Relaxed structures from a DFT study of CH3CCH3 adsorbed on W(110)

They can include metastable forms and reference structures, such as a clean host or a free molecule. Learned potentials proposed many of the starting structures, and made any amorphous part.

A slab (C3H6W64), relaxed in rev-vdW-DF2 with the first 32 atoms held:
73
Lattice="10.9878 0 0 -3.6626 10.3594 0 0 0 22.5" pbc="T T F"
W 0 0 6
W 2.747 0 6
W 5.494 0 6
W 8.241 0 6
W -0.916 2.59 6
W 1.831 2.59 6
W 4.578 2.59 6
W 7.325 2.59 6
W -1.831 5.18 6
W 0.916 5.18 6
W 3.663 5.18 6
W 6.41 5.18 6
W -2.747 7.769 6
W 0 7.769 6
W 2.747 7.769 6
W 5.494 7.769 6
W 0.916 1.295 8.243
W 3.663 1.295 8.243
W 6.41 1.295 8.243
W 9.156 1.295 8.243
W 0 3.885 8.243
W 2.747 3.885 8.243
W 5.494 3.885 8.243
W 8.241 3.885 8.243
W -0.916 6.475 8.243
W 1.831 6.475 8.243
W 4.578 6.475 8.243
W 7.325 6.475 8.243
W -1.831 9.064 8.243
W 0.916 9.064 8.243
W 3.663 9.064 8.243
W 6.41 9.064 8.243
W -0.001 0.001 10.487
W 8.228 0.012 10.5
W -0.913 2.588 10.489
W 1.836 2.585 10.491
W 4.589 2.584 10.494
W 7.333 2.599 10.477
W 0.916 5.18 10.489
W 3.661 5.18 10.481
W 6.407 5.187 10.487
W 9.152 5.174 10.495
W -0.023 7.756 10.463
W 2.735 7.775 10.497
W 5.487 7.775 10.487
W 8.237 7.77 10.49
W -0.91 10.349 10.498
W 1.839 10.353 10.501
W 5.493 3.913 12.628
W 8.239 3.888 12.65
W 1.829 6.46 12.646
W 4.568 6.473 12.64
W 6.409 9.073 12.645
W 0.904 1.294 12.664
W 3.605 1.331 12.661
W 6.438 1.302 12.736
W 9.167 1.308 12.663
W -0.003 3.885 12.662
W 2.752 3.89 12.661
W -0.916 6.486 12.651
W 7.321 6.486 12.659
W 0.904 9.038 12.71
W -1.825 9.058 12.661
W 3.673 9.065 12.706
C 2.207 9.92 14.25
H 5.795 1.905 14.477
H 4.197 0.982 14.749
C 5.321 0.845 14.818
H 4.004 8.613 14.752
C 3.16 9.22 15.224
H 2.629 8.462 15.821
H 5.526 0.96 15.899
H 3.684 9.94 15.874

A slab (C3H6W64), relaxed in rev-vdW-DF2 with the first 32 atoms held:
73
Lattice="10.9878 0 0 -3.6626 10.3594 0 0 0 22.5" pbc="T T F"
W 0 0 6
W 2.747 0 6
W 5.494 0 6
W 8.241 0 6
W -0.916 2.59 6
W 1.831 2.59 6
W 4.578 2.59 6
W 7.325 2.59 6
W -1.831 5.18 6
W 0.916 5.18 6
W 3.663 5.18 6
W 6.41 5.18 6
W -2.747 7.769 6
W 0 7.769 6
W 2.747 7.769 6
W 5.494 7.769 6
W 0.916 1.295 8.243
W 3.663 1.295 8.243
W 6.41 1.295 8.243
W 9.156 1.295 8.243
W 0 3.885 8.243
W 2.747 3.885 8.243
W 5.494 3.885 8.243
W 8.241 3.885 8.243
W -0.916 6.475 8.243
W 1.831 6.475 8.243
W 4.578 6.475 8.243
W 7.325 6.475 8.243
W -1.831 9.064 8.243
W 0.916 9.064 8.243
W 3.663 9.064 8.243
W 6.41 9.064 8.243
W 2.746 -0.001 10.493
W 5.495 0 10.489
W 8.241 0.001 10.486
W 10.985 0.004 10.488
W 1.827 2.591 10.488
W 4.56 2.582 10.469
W 7.314 2.595 10.495
W 10.061 2.597 10.49
W 0.915 5.179 10.487
W 3.668 5.171 10.494
W 6.417 5.174 10.501
W 9.149 5.188 10.493
W -2.746 7.788 10.472
W 0.001 7.769 10.489
W 2.754 7.764 10.493
W 5.502 7.768 10.492
W 3.66 1.307 12.649
W 9.144 1.29 12.637
W -0.001 3.898 12.639
W 0.908 1.301 12.658
W 6.405 1.274 12.65
W 2.755 3.879 12.654
W 5.486 3.853 12.692
W 8.229 3.899 12.721
W -0.896 6.485 12.652
W 1.829 6.473 12.661
W 4.535 6.507 12.672
W 7.352 6.49 12.686
W -1.843 9.063 12.65
W 0.912 9.067 12.663
W 3.664 9.067 12.661
W 6.417 9.059 12.652
C 6.837 4.847 14.243
H 8.686 3.527 14.707
H 5.037 6.175 14.76
C 7.837 4.132 15.179
C 5.892 5.599 15.204
H 7.319 3.382 15.799
H 8.371 4.861 15.812
H 6.444 6.343 15.809
H 5.402 4.886 15.894

A slab (C3H6W64), relaxed in rev-vdW-DF2 with the first 32 atoms held:
73
Lattice="10.9878 0 0 -3.6626 10.3594 0 0 0 22.5" pbc="T T F"
W 0 0 6
W 2.747 0 6
W 5.494 0 6
W 8.241 0 6
W -0.916 2.59 6
W 1.831 2.59 6
W 4.578 2.59 6
W 7.325 2.59 6
W -1.831 5.18 6
W 0.916 5.18 6
W 3.663 5.18 6
W 6.41 5.18 6
W -2.747 7.769 6
W 0 7.769 6
W 2.747 7.769 6
W 5.494 7.769 6
W 0.916 1.295 8.243
W 3.663 1.295 8.243
W 6.41 1.295 8.243
W 9.156 1.295 8.243
W 0 3.885 8.243
W 2.747 3.885 8.243
W 5.494 3.885 8.243
W 8.241 3.885 8.243
W -0.916 6.475 8.243
W 1.831 6.475 8.243
W 4.578 6.475 8.243
W 7.325 6.475 8.243
W -1.831 9.064 8.243
W 0.916 9.064 8.243
W 3.663 9.064 8.243
W 6.41 9.064 8.243
W 0.001 -0.001 10.487
W 2.744 0.001 10.489
W 1.826 2.592 10.491
W 4.578 2.59 10.489
W 7.32 2.564 10.464
W 10.061 2.592 10.497
W 0.906 5.188 10.493
W 3.664 5.178 10.481
W 6.419 5.17 10.497
W 9.148 5.185 10.501
W -2.732 7.761 10.5
W 0.006 7.78 10.477
W 2.754 7.77 10.487
W 5.501 7.764 10.487
W 1.828 10.353 10.495
W 4.58 10.356 10.49
W 5.481 3.877 12.646
W 1.857 6.483 12.628
W 4.581 6.464 12.64
W 0.92 9.063 12.65
W 6.418 9.066 12.645
W 0.919 1.284 12.664
W 3.664 1.292 12.662
W 6.421 1.298 12.651
W 9.149 1.298 12.661
W 0.053 3.842 12.66
W 2.75 3.89 12.661
W 8.221 3.865 12.71
W -0.919 6.503 12.736
W 7.322 6.485 12.706
W -1.823 9.079 12.663
W 3.674 9.064 12.659
C 8.617 5.389 14.251
H -0.135 6.097 14.477
H -0.475 4.285 14.752
C -0.977 5.299 14.819
H 6.781 6.64 14.751
C 7.639 6.055 15.223
H 7.106 5.301 15.825
H -0.938 5.533 15.9
H 8.14 6.792 15.87

A slab (C3H6W64), relaxed in rev-vdW-DF2 with the first 32 atoms held:
73
Lattice="10.9878 0 0 -3.6626 10.3594 0 0 0 22.5" pbc="T T F"
W 0 0 6
W 2.747 0 6
W 5.494 0 6
W 8.241 0 6
W -0.916 2.59 6
W 1.831 2.59 6
W 4.578 2.59 6
W 7.325 2.59 6
W -1.831 5.18 6
W 0.916 5.18 6
W 3.663 5.18 6
W 6.41 5.18 6
W -2.747 7.769 6
W 0 7.769 6
W 2.747 7.769 6
W 5.494 7.769 6
W 0.916 1.295 8.243
W 3.663 1.295 8.243
W 6.41 1.295 8.243
W 9.156 1.295 8.243
W 0 3.885 8.243
W 2.747 3.885 8.243
W 5.494 3.885 8.243
W 8.241 3.885 8.243
W -0.916 6.475 8.243
W 1.831 6.475 8.243
W 4.578 6.475 8.243
W 7.325 6.475 8.243
W -1.831 9.064 8.243
W 0.916 9.064 8.243
W 3.663 9.064 8.243
W 6.41 9.064 8.243
W 2.741 0.005 10.493
W 5.495 0.001 10.482
W 10.982 0.004 10.502
W -0.909 2.585 10.495
W 1.84 2.588 10.482
W 4.582 2.588 10.487
W 7.33 2.586 10.487
W -1.832 5.178 10.482
W 0.915 5.183 10.488
W 3.663 5.18 10.495
W 6.412 5.176 10.487
W -0.003 7.772 10.485
W 2.744 7.769 10.488
W 5.498 7.761 10.482
W 8.234 7.773 10.493
W 4.585 10.354 10.495
W -0.002 3.912 12.626
W 2.757 3.889 12.65
W 4.578 6.463 12.65
W 3.636 9.057 12.626
W 0.953 1.288 12.719
W 3.667 1.294 12.652
W 6.417 1.286 12.66
W 9.12 1.321 12.723
W 5.504 3.877 12.658
W 8.252 3.88 12.66
W -0.92 6.474 12.66
W 1.836 6.471 12.659
W 7.327 6.47 12.652
W -1.78 9.028 12.652
W 6.429 9.031 12.72
W 0.915 9.068 12.661
C 10.355 0.445 14.273
H 1.073 1.979 14.623
H 5.806 8.689 14.618
C 0.325 1.272 15.138
C 6.221 9.629 15.136
H -0.25 2.015 15.716
H 5.324 9.926 15.704
H 0.935 0.653 15.815
H 7 9.259 15.82

A slab (C3H6W64), relaxed in rev-vdW-DF2 with the first 32 atoms held:
73
Lattice="10.9878 0 0 -3.6626 10.3594 0 0 0 22.5" pbc="T T F"
W 0 0 6
W 2.747 0 6
W 5.494 0 6
W 8.241 0 6
W -0.916 2.59 6
W 1.831 2.59 6
W 4.578 2.59 6
W 7.325 2.59 6
W -1.831 5.18 6
W 0.916 5.18 6
W 3.663 5.18 6
W 6.41 5.18 6
W -2.747 7.769 6
W 0 7.769 6
W 2.747 7.769 6
W 5.494 7.769 6
W 0.916 1.295 8.243
W 3.663 1.295 8.243
W 6.41 1.295 8.243
W 9.156 1.295 8.243
W 0 3.885 8.243
W 2.747 3.885 8.243
W 5.494 3.885 8.243
W 8.241 3.885 8.243
W -0.916 6.475 8.243
W 1.831 6.475 8.243
W 4.578 6.475 8.243
W 7.325 6.475 8.243
W -1.831 9.064 8.243
W 0.916 9.064 8.243
W 3.663 9.064 8.243
W 6.41 9.064 8.243
W 2.742 0.008 10.482
W 5.497 0 10.488
W -0.916 2.591 10.482
W 1.828 2.593 10.487
W 4.578 2.59 10.495
W 7.325 2.586 10.487
W 0.91 5.183 10.487
W 3.658 5.181 10.487
W 6.4 5.181 10.482
W 9.15 5.184 10.495
W -2.742 7.766 10.502
W -0.007 7.774 10.495
W 2.745 7.769 10.482
W 5.499 7.764 10.493
W -3.656 10.356 10.493
W 4.581 10.357 10.485
W 5.483 3.88 12.65
W 8.241 3.857 12.626
W 0.94 9.072 12.626
W 0.913 1.299 12.652
W 3.662 1.306 12.65
W 6.403 1.298 12.659
W 9.16 1.295 12.66
W -0.011 3.889 12.66
W 2.736 3.892 12.658
W -0.881 6.448 12.723
W 1.822 6.483 12.66
W 4.572 6.475 12.652
W 7.287 6.481 12.72
W -1.851 9.096 12.719
W 3.662 9.06 12.661
W 6.357 9.101 12.651
C -2.121 7.321 14.272
H 7.163 5.788 14.625
H -1.227 9.432 14.618
C 7.914 6.491 15.139
C -1.657 8.499 15.136
H 8.493 5.747 15.712
H -0.77 8.196 15.718
H 7.308 7.107 15.822
H -2.443 8.876 15.809
